Relaxed crystal structures

Ge (P63/mmc), relaxed in r2SCAN+rVV10:
{"group": "P6_3/mmc", "cell": {"a": 3.982, "c": 6.579}, "sites": [["Ge", "4f", "1/3", "2/3", 0.063]]}

CsRb2AuGe4 (Pmmn), relaxed in r2SCAN+rVV10:
{"group": "Pmmn", "origin": 2, "cell": {"a": 7.128, "b": 12.086, "c": 6.14}, "sites": [["Cs", "2b", 0.25, 0.75, 0.426], ["Rb", "4e", 0.25, 0.5189, 0.8444], ["Au", "2a", 0.25, 0.25, 0.6979], ["Ge", "4f", 0.0607, 0.25, 0.0659], ["Ge", "4e", 0.25, 0.1365, 0.3362]]}

Cs3AuPb2Ge2 (Pmmn), relaxed in r2SCAN+rVV10:
{"group": "Pmmn", "origin": 2, "cell": {"a": 7.371, "b": 12.919, "c": 6.52}, "sites": [["Cs", "2b", 0.25, 0.75, 0.4149], ["Cs", "4e", 0.25, 0.5235, 0.8646], ["Au", "2a", 0.25, 0.25, 0.7361], ["Ge", "4f", 0.0639, 0.25, 0.0768], ["Pb", "4e", 0.25, 0.1265, 0.365]]}

Cs3AuPb2Ge2 (Pmmn), relaxed in r2SCAN+rVV10:
{"group": "Pmmn", "origin": 2, "cell": {"a": 7.207, "b": 13.685, "c": 6.521}, "sites": [["Cs", "2b", 0.25, 0.75, 0.4707], ["Cs", "4e", 0.25, 0.5023, 0.8105], ["Au", "2a", 0.25, 0.25, 0.6473], ["Pb", "4f", 0.029, 0.25, 0.0232], ["Ge", "4e", 0.25, 0.148, 0.3096]]}

Cs3AuPbGe3 (Pmn21), relaxed in r2SCAN+rVV10:
{"group": "Pmn2_1", "cell": {"a": 7.277, "b": 6.293, "c": 13.024}, "sites": [["Cs", "2a", 0, 0.4234, 0.75], ["Cs", "2a", 0, 0.8662, 0.5187], ["Cs", "2a", 0, 0.8468, 0.9753], ["Au", "2a", 0, 0.7148, 0.2565], ["Ge", "4b", 0.1865, 0.0712, 0.2545], ["Ge", "2a", 0, 0.3506, 0.3522], ["Pb", "2a", 0, 0.3493, 0.1235]]}

Cs3CuPb2Ge2 (Pmmn), relaxed in r2SCAN+rVV10:
{"group": "Pmmn", "origin": 2, "cell": {"a": 7.377, "b": 13.086, "c": 6.268}, "sites": [["Cs", "2b", 0.25, 0.75, 0.4229], ["Cs", "4e", 0.25, 0.5267, 0.8743], ["Cu", "2a", 0.25, 0.25, 0.7421], ["Ge", "4f", 0.0692, 0.25, 0.0678], ["Pb", "4e", 0.25, 0.1309, 0.3784]]}

Cs3AuPbGe3 (P21/m), relaxed in r2SCAN+rVV10:
{"group": "P2_1/m", "cell": {"a": 6.287, "b": 7.268, "c": 13.032, "beta": 87.87}, "sites": [["Cs", "2e", 0.4223, 0.25, 0.751], ["Cs", "2e", 0.8436, 0.25, 0.5177], ["Cs", "2e", 0.872, 0.25, 0.9726], ["Au", "2e", 0.7183, 0.25, 0.2554], ["Ge", "4f", 0.0745, 0.4368, 0.2565], ["Ge", "2e", 0.3471, 0.25, 0.3528], ["Pb", "2e", 0.3617, 0.25, 0.1238]]}

Cs3AuPbGe3 (Pmm2), relaxed in r2SCAN+rVV10:
{"group": "Pmm2", "cell": {"a": 7.275, "b": 12.972, "c": 6.314}, "sites": [["Cs", "1b", 0, 0.5, 0.423], ["Cs", "1c", 0.5, 0, 0.5765], ["Cs", "2g", 0, 0.2763, 0.8557], ["Cs", "2h", 0.5, 0.235, 0.1462], ["Au", "1a", 0, 0, 0.7298], ["Au", "1d", 0.5, 0.5, 0.2967], ["Ge", "2e", 0.1926, 0, 0.0695], ["Pb", "2g", 0, 0.1233, 0.3573], ["Ge", "2f", 0.3164, 0.5, 0.9273], ["Ge", "2h", 0.5, 0.3946, 0.6584]]}
